Relaxed structures from a DFT study of CH3CH(CH2)NCHCNC(CH2)CH2 adsorbed on Ni-terminated δ-Ni2Si(100) (axes b < a < c)

They can include metastable forms and reference structures, such as a clean host or a free molecule. Learned potentials proposed many of the starting structures, and made any amorphous part.

A slab (C8H11N2Ni72Si36), relaxed in rev-vdW-DF2 with the first 48 atoms held:
129
Lattice="13.1821 0 0 -5.6624 11.904 0 0 0 25" pbc="T T F"
Ni -0.02 1.707 6
Ni 10.021 3.691 6
Ni 6.881 5.675 6
Ni 3.74 7.659 6
Ni 0.599 9.643 6
Ni -2.542 11.627 6
Ni 4.464 1.849 6.646
Ni 1.323 3.833 6.646
Ni -1.818 5.817 6.646
Ni 8.223 7.801 6.646
Ni 5.083 9.785 6.646
Ni 1.942 11.769 6.646
Si 8.826 1.8 6.872
Si 5.686 3.784 6.872
Si 2.545 5.768 6.872
Si -0.596 7.752 6.872
Si -3.737 9.736 6.872
Si 6.305 11.72 6.872
Si 2.235 1.8 7.232
Si -0.905 3.784 7.232
Si 9.136 5.768 7.232
Si 5.995 7.752 7.232
Si 2.854 9.736 7.232
Si -0.286 11.72 7.232
Ni 11.055 1.849 7.459
Ni 7.914 3.833 7.459
Ni 4.773 5.817 7.459
Ni 1.632 7.801 7.459
Ni -1.508 9.785 7.459
Ni -4.649 11.769 7.459
Ni 6.571 1.707 8.104
Ni 3.43 3.691 8.104
Ni 0.289 5.675 8.104
Ni -2.851 7.659 8.104
Ni 7.19 9.643 8.104
Ni 4.049 11.627 8.104
Ni 3.47 0.277 8.508
Ni 0.33 2.261 8.508
Ni 10.371 4.245 8.508
Ni 7.23 6.229 8.508
Ni 4.09 8.213 8.508
Ni 0.949 10.197 8.508
Ni 12.169 0.135 9.154
Ni 9.028 2.119 9.154
Ni 5.887 4.103 9.154
Ni 2.747 6.087 9.154
Ni -0.394 8.071 9.154
Ni -3.535 10.055 9.154
Si -1.608 6.115 9.341
Si 8.418 8.101 9.263
Si 5.263 10.106 9.338
Si 7.784 0.191 9.387
Si 4.674 2.158 9.407
Si 1.531 4.149 9.364
Si 1.206 0.168 9.736
Si -1.308 10.091 9.742
Si 11.245 2.131 9.788
Si 8.094 4.122 9.786
Si 4.95 6.102 9.781
Si 1.815 8.09 9.79
Ni 2.426 2.091 9.945
Ni -0.715 4.064 9.943
Ni 9.324 6.054 9.907
Ni 6.185 8.056 9.897
Ni 3.027 10.036 9.924
Ni 5.552 0.095 10.021
Ni 10.005 0.248 10.532
Ni 6.895 2.224 10.541
Ni 3.768 4.197 10.544
Ni 0.63 6.183 10.528
Ni -2.472 8.136 10.511
Ni 7.442 10.245 10.576
Ni 10.074 3.765 11.031
Ni 3.799 7.736 11.029
Ni 0.045 1.644 11.082
Ni 6.91 5.756 11.052
Ni 0.597 9.683 11.08
Ni -2.551 11.688 11.055
Ni 8.235 7.798 11.481
Ni 1.289 3.777 11.595
Ni -1.858 5.835 11.596
Ni 5.1 9.768 11.589
Ni 1.883 11.743 11.639
Ni 4.482 1.76 11.658
Si -3.778 9.747 11.663
Si -0.596 7.669 12.145
Si 8.787 1.743 12.233
Ni 11.038 1.838 12.197
Si 5.642 3.732 12.217
Ni 7.919 3.849 12.192
Ni 4.744 5.809 12.214
Si 6.011 7.738 12.221
Ni 1.661 7.753 12.208
Ni -1.577 9.72 12.223
Si 2.85 9.723 12.236
Si 6.261 11.666 12.185
Si 2.23 1.752 12.268
Si -0.927 3.781 12.27
Si 2.486 5.651 12.301
Si 9.132 5.803 12.256
Ni -4.673 11.679 12.541
Si -0.264 11.674 12.588
Ni 6.615 1.758 12.937
Ni 3.409 3.634 12.887
Ni 0.259 5.642 12.889
Ni 4.038 11.597 12.879
Ni -2.914 7.71 12.975
Ni 7.241 9.526 12.975
C -2.174 9.778 14.03
N -3.272 9.037 14.355
N -0.446 11.389 14.402
C -4.494 9.64 14.632
C -4.627 11.09 14.554
C 7.531 8.817 14.831
H 2.35 11.255 14.77
H -3.726 11.671 14.775
C 6.397 1.594 14.874
H 7.701 7.743 14.946
C -1.423 10.583 14.873
H 7.663 11.486 15.05
H 5.557 2.272 15.095
H 7.31 1.992 15.343
C 6.094 0.188 15.361
H 6.711 9.232 15.423
C 1.685 11.264 15.653
H 1.43 10.222 15.897
H -1.603 10.575 15.957
H 5.519 0.259 16.306
H 2.233 11.704 16.499

A slab (C8H11N2Ni72Si36), relaxed in rev-vdW-DF2 with the first 48 atoms held:
129
Lattice="13.1821 0 0 -5.6624 11.904 0 0 0 25" pbc="T T F"
Ni -0.02 1.707 6
Ni 10.021 3.691 6
Ni 6.881 5.675 6
Ni 3.74 7.659 6
Ni 0.599 9.643 6
Ni -2.542 11.627 6
Ni 4.464 1.849 6.646
Ni 1.323 3.833 6.646
Ni -1.818 5.817 6.646
Ni 8.223 7.801 6.646
Ni 5.083 9.785 6.646
Ni 1.942 11.769 6.646
Si 8.826 1.8 6.872
Si 5.686 3.784 6.872
Si 2.545 5.768 6.872
Si -0.596 7.752 6.872
Si -3.737 9.736 6.872
Si 6.305 11.72 6.872
Si 2.235 1.8 7.232
Si -0.905 3.784 7.232
Si 9.136 5.768 7.232
Si 5.995 7.752 7.232
Si 2.854 9.736 7.232
Si -0.286 11.72 7.232
Ni 11.055 1.849 7.459
Ni 7.914 3.833 7.459
Ni 4.773 5.817 7.459
Ni 1.632 7.801 7.459
Ni -1.508 9.785 7.459
Ni -4.649 11.769 7.459
Ni 6.571 1.707 8.104
Ni 3.43 3.691 8.104
Ni 0.289 5.675 8.104
Ni -2.851 7.659 8.104
Ni 7.19 9.643 8.104
Ni 4.049 11.627 8.104
Ni 3.47 0.277 8.508
Ni 0.33 2.261 8.508
Ni 10.371 4.245 8.508
Ni 7.23 6.229 8.508
Ni 4.09 8.213 8.508
Ni 0.949 10.197 8.508
Ni 12.169 0.135 9.154
Ni 9.028 2.119 9.154
Ni 5.887 4.103 9.154
Ni 2.747 6.087 9.154
Ni -0.394 8.071 9.154
Ni -3.535 10.055 9.154
Si -1.608 6.115 9.343
Si 8.418 8.101 9.264
Si 5.264 10.106 9.338
Si 7.785 0.191 9.383
Si 4.675 2.158 9.411
Si 1.531 4.149 9.365
Si 1.206 0.168 9.736
Si -1.308 10.091 9.741
Si 11.245 2.131 9.789
Si 8.094 4.122 9.786
Si 4.951 6.102 9.781
Si 1.815 8.09 9.79
Ni 2.426 2.091 9.946
Ni -0.715 4.065 9.943
Ni 9.324 6.054 9.909
Ni 6.186 8.057 9.898
Ni 3.028 10.036 9.921
Ni 5.553 0.094 10.021
Ni 10.006 0.248 10.533
Ni 6.895 2.225 10.541
Ni 3.767 4.197 10.543
Ni 0.629 6.183 10.528
Ni -2.472 8.136 10.512
Ni 7.443 10.248 10.578
Ni 10.075 3.764 11.033
Ni 3.8 7.735 11.029
Ni 0.046 1.642 11.082
Ni 6.91 5.756 11.051
Ni 0.601 9.684 11.079
Ni -2.552 11.687 11.052
Ni 8.233 7.797 11.484
Ni 1.288 3.776 11.596
Ni -1.859 5.836 11.598
Ni 5.099 9.767 11.588
Ni 1.89 11.745 11.633
Ni 4.485 1.754 11.662
Si -3.778 9.745 11.665
Si -0.596 7.67 12.144
Si 8.792 1.746 12.229
Ni 11.042 1.836 12.198
Si 5.642 3.728 12.22
Ni 7.919 3.852 12.192
Ni 4.744 5.805 12.213
Si 6.008 7.736 12.223
Ni 1.661 7.753 12.208
Ni -1.573 9.725 12.221
Si 2.85 9.722 12.232
Si 6.263 11.662 12.193
Si 2.232 1.751 12.269
Si -0.928 3.782 12.271
Si 2.486 5.65 12.302
Si 9.132 5.806 12.259
Ni -4.668 11.679 12.545
Si -0.25 11.668 12.589
Ni 6.623 1.756 12.937
Ni 3.411 3.632 12.886
Ni 0.259 5.642 12.888
Ni 4.038 11.597 12.88
Ni -2.914 7.718 12.977
Ni 7.236 9.524 12.972
C -2.149 9.778 14.034
N -3.257 9.052 14.359
N -0.408 11.373 14.403
C -4.469 9.671 14.632
C -4.579 11.125 14.555
H 2.403 11.261 14.749
C 7.546 8.862 14.839
H -3.67 11.689 14.783
C 6.434 1.579 14.876
C -1.385 10.57 14.878
H 7.708 7.789 14.969
H 5.593 2.252 15.109
H -5.466 11.533 15.05
H 7.35 1.977 15.338
C 6.141 0.168 15.357
H 6.732 9.293 15.429
C 1.739 11.249 15.633
H 1.494 10.2 15.858
H -1.558 10.557 15.962
H 5.576 0.232 16.309
H 2.285 11.679 16.486

A slab (C8H11N2Ni72Si36), relaxed in rev-vdW-DF2 with the first 48 atoms held:
129
Lattice="13.1821 0 0 -5.6624 11.904 0 0 0 25" pbc="T T F"
Ni -0.02 1.707 6
Ni 10.021 3.691 6
Ni 6.881 5.675 6
Ni 3.74 7.659 6
Ni 0.599 9.643 6
Ni -2.542 11.627 6
Ni 4.464 1.849 6.646
Ni 1.323 3.833 6.646
Ni -1.818 5.817 6.646
Ni 8.223 7.801 6.646
Ni 5.083 9.785 6.646
Ni 1.942 11.769 6.646
Si 8.826 1.8 6.872
Si 5.686 3.784 6.872
Si 2.545 5.768 6.872
Si -0.596 7.752 6.872
Si -3.737 9.736 6.872
Si 6.305 11.72 6.872
Si 2.235 1.8 7.232
Si -0.905 3.784 7.232
Si 9.136 5.768 7.232
Si 5.995 7.752 7.232
Si 2.854 9.736 7.232
Si -0.286 11.72 7.232
Ni 11.055 1.849 7.459
Ni 7.914 3.833 7.459
Ni 4.773 5.817 7.459
Ni 1.632 7.801 7.459
Ni -1.508 9.785 7.459
Ni -4.649 11.769 7.459
Ni 6.571 1.707 8.104
Ni 3.43 3.691 8.104
Ni 0.289 5.675 8.104
Ni -2.851 7.659 8.104
Ni 7.19 9.643 8.104
Ni 4.049 11.627 8.104
Ni 3.47 0.277 8.508
Ni 0.33 2.261 8.508
Ni 10.371 4.245 8.508
Ni 7.23 6.229 8.508
Ni 4.09 8.213 8.508
Ni 0.949 10.197 8.508
Ni 12.169 0.135 9.154
Ni 9.028 2.119 9.154
Ni 5.887 4.103 9.154
Ni 2.747 6.087 9.154
Ni -0.394 8.071 9.154
Ni -3.535 10.055 9.154
Si 1.522 4.141 9.28
Si 7.804 0.187 9.366
Si 4.67 2.152 9.354
Si -1.647 6.151 9.382
Si 8.438 8.111 9.391
Si 5.293 10.107 9.364
Si 4.983 6.114 9.719
Si 1.194 0.144 9.784
Si 11.224 2.147 9.797
Si 8.079 4.12 9.778
Si 1.821 8.098 9.778
Si -1.327 10.048 9.802
Ni 5.549 0.088 9.939
Ni 2.421 2.088 9.91
Ni -0.713 4.105 9.892
Ni 6.201 8.049 9.934
Ni 3.044 10.029 9.914
Ni 9.29 6.035 10.032
Ni 10.03 0.235 10.528
Ni 6.878 2.174 10.508
Ni 3.85 4.206 10.534
Ni 7.528 10.151 10.54
Ni 0.554 6.312 10.632
Ni -2.568 8.168 10.556
Ni -0.007 1.741 11.03
Ni 3.844 7.66 10.962
Ni -2.499 11.684 11.042
Ni 10.065 3.79 11.063
Ni 6.76 5.709 11.121
Ni 0.664 9.645 11.054
Ni 1.284 3.772 11.495
Ni 4.414 1.877 11.607
Ni -1.807 5.839 11.617
Ni 8.215 7.718 11.636
Ni 5.082 9.746 11.595
Ni 1.894 11.746 11.603
Si 2.533 5.695 11.729
Ni 7.852 3.754 12.093
Ni 11.008 1.796 12.205
Si -0.96 3.722 12.194
Si -3.776 9.665 12.226
Ni -1.485 9.744 12.198
Si 2.875 9.763 12.224
Ni -4.661 11.748 12.202
Si 8.757 1.705 12.315
Si 2.217 1.813 12.257
Si 5.587 3.769 12.269
Si 5.986 7.71 12.279
Ni 1.793 7.784 12.331
Si 6.263 11.632 12.332
Si -0.327 11.726 12.274
Si 9.094 5.73 12.464
Ni 4.629 5.841 12.581
Si -0.495 7.69 12.619
Ni 6.508 1.704 12.888
Ni 0.325 5.423 12.947
Ni -2.788 7.692 12.928
Ni 7.185 9.588 12.898
Ni 4.032 11.594 12.905
Ni 3.321 3.772 12.954
C 3.331 5.605 14.285
C -0.204 6.765 14.34
C 2.416 7.981 14.302
C 8.872 5.312 14.367
C 2.189 6.57 14.376
H 3.459 8.294 14.41
H 9.482 4.414 14.573
H 7.82 5.067 14.589
H 3.019 4.624 14.732
N 0.94 6.082 14.699
N -2.561 6.932 14.664
H 4.21 5.964 14.848
H 1.692 8.619 14.817
C -1.409 6.507 15.096
H 8.65 7.309 15.153
C 9.354 6.467 15.263
H -1.328 5.934 16.029
C 9.432 6.073 16.735
H 10.023 5.159 16.889
H 8.416 5.871 17.101
H 9.86 6.883 17.345

A slab (C8H11N2Ni72Si36), relaxed in rev-vdW-DF2 with the first 48 atoms held:
129
Lattice="13.1821 0 0 -5.6624 11.904 0 0 0 25" pbc="T T F"
Ni -0.02 1.707 6
Ni 10.021 3.691 6
Ni 6.881 5.675 6
Ni 3.74 7.659 6
Ni 0.599 9.643 6
Ni -2.542 11.627 6
Ni 4.464 1.849 6.646
Ni 1.323 3.833 6.646
Ni -1.818 5.817 6.646
Ni 8.223 7.801 6.646
Ni 5.083 9.785 6.646
Ni 1.942 11.769 6.646
Si 8.826 1.8 6.872
Si 5.686 3.784 6.872
Si 2.545 5.768 6.872
Si -0.596 7.752 6.872
Si -3.737 9.736 6.872
Si 6.305 11.72 6.872
Si 2.235 1.8 7.232
Si -0.905 3.784 7.232
Si 9.136 5.768 7.232
Si 5.995 7.752 7.232
Si 2.854 9.736 7.232
Si -0.286 11.72 7.232
Ni 11.055 1.849 7.459
Ni 7.914 3.833 7.459
Ni 4.773 5.817 7.459
Ni 1.632 7.801 7.459
Ni -1.508 9.785 7.459
Ni -4.649 11.769 7.459
Ni 6.571 1.707 8.104
Ni 3.43 3.691 8.104
Ni 0.289 5.675 8.104
Ni -2.851 7.659 8.104
Ni 7.19 9.643 8.104
Ni 4.049 11.627 8.104
Ni 3.47 0.277 8.508
Ni 0.33 2.261 8.508
Ni 10.371 4.245 8.508
Ni 7.23 6.229 8.508
Ni 4.09 8.213 8.508
Ni 0.949 10.197 8.508
Ni 12.169 0.135 9.154
Ni 9.028 2.119 9.154
Ni 5.887 4.103 9.154
Ni 2.747 6.087 9.154
Ni -0.394 8.071 9.154
Ni -3.535 10.055 9.154
Si 8.414 8.112 9.247
Si 7.791 0.185 9.344
Si -1.602 6.132 9.331
Si 5.27 10.106 9.346
Si 4.675 2.156 9.41
Si 1.53 4.149 9.363
Si -1.319 10.085 9.744
Si 1.195 0.152 9.786
Si 11.239 2.119 9.785
Si 8.102 4.125 9.778
Si 4.94 6.095 9.786
Si 1.789 8.095 9.81
Ni 2.429 2.084 9.939
Ni -0.719 4.072 9.916
Ni 9.339 6.07 9.887
Ni 6.164 8.04 9.895
Ni 3.026 10.024 9.906
Ni 5.555 0.089 9.997
Ni 10.018 0.222 10.537
Ni 6.888 2.215 10.512
Ni 3.764 4.185 10.538
Ni 0.623 6.179 10.53
Ni 7.447 10.166 10.543
Ni -2.45 8.204 10.588
Ni 0.031 1.783 11.018
Ni 10.079 3.725 11.039
Ni 6.901 5.728 11.042
Ni 3.757 7.717 11.034
Ni -2.495 11.633 11.05
Ni 0.48 9.687 11.153
Ni 8.202 7.77 11.435
Ni 1.309 3.811 11.598
Ni -1.839 5.819 11.555
Ni 5.086 9.743 11.594
Ni 1.905 11.73 11.574
Ni 4.486 1.732 11.664
Si -3.806 9.693 11.887
Si 8.819 1.73 12.177
Ni 11.078 1.78 12.209
Si 5.635 3.715 12.208
Si -0.928 3.774 12.242
Ni 7.908 3.816 12.171
Si 9.116 5.73 12.191
Ni 4.74 5.797 12.203
Si 6.007 7.732 12.22
Ni 1.592 7.76 12.221
Si 2.82 9.698 12.202
Ni -4.686 11.772 12.187
Si 2.252 1.779 12.268
Si 2.482 5.684 12.333
Si -0.686 7.701 12.284
Si 6.251 11.577 12.368
Ni -1.664 9.76 12.532
Si -0.193 11.643 12.557
Ni 6.653 1.756 12.893
Ni 3.42 3.647 12.892
Ni 0.234 5.649 12.889
Ni -3.019 7.576 12.935
Ni 4.005 11.574 12.882
Ni 7.292 9.569 12.968
C -2.124 10.104 14.369
N -0.112 11.435 14.513
H 2.759 11.456 14.525
C 6.684 1.678 14.846
C 9.4 7.572 14.771
C -4.17 8.97 14.895
C 7.647 9.416 14.947
H 8.575 6.875 14.955
N -3.168 9.862 15.103
C -1.123 10.874 15.097
H 7.609 2.139 15.224
H 5.824 2.292 15.156
H -2.875 7.304 15.331
H 6.92 8.676 15.296
C 6.534 0.261 15.355
H 7.517 10.415 15.374
C 2.181 11.39 15.475
H 2.015 10.324 15.688
H -1.249 10.974 16.184
H 2.789 11.832 16.276
H 6.094 0.282 16.372
